Relaxed crystal structures

ZnGa2SiAs4 (I-42m), relaxed in HSE06:
{"group": "I-42m", "cell": {"a": 5.658, "c": 11.14}, "sites": [["Zn", "2a", 0, 0, 0], ["Ga", "4d", 0, 0.5, 0.25], ["Si", "2b", 0, 0, 0.5], ["As", "8i", 0.2422, 0.2422, 0.3781]]}

CuIn2S3I (Cm), relaxed in HSE06:
{"group": "Cm", "cell": {"a": 13.58, "b": 3.985, "c": 6.954, "beta": 100.66}, "sites": [["Cu", "2a", 0, 0, 0], ["In", "2a", 0.2727, 0, 0.7459], ["In", "2a", 0.5153, 0, 0.4986], ["S", "2a", 0.4575, 0, 0.8225], ["S", "2a", 0.7054, 0, 0.5482], ["S", "2a", 0.9552, 0, 0.3066], ["I", "2a", 0.2033, 0, 0.086]]}

CuIn2S3I (P1), relaxed in HSE06:
{"group": "P1", "cell": {"a": 5.765, "b": 5.77, "c": 6.888, "alpha": 67.81, "beta": 112.43, "gamma": 87.13}, "sites": [["Cu", "1a", 0, 0, 0], ["In", "1a", 0.5607, 0.5879, 0.9783], ["In", "1a", 0.7124, 0.8774, 0.4264], ["S", "1a", 0.3835, 0.7006, 0.2127], ["S", "1a", 0.6424, 0.9676, 0.7211], ["S", "1a", 0.8989, 0.1894, 0.2098], ["I", "1a", 0.1424, 0.4368, 0.6967]]}
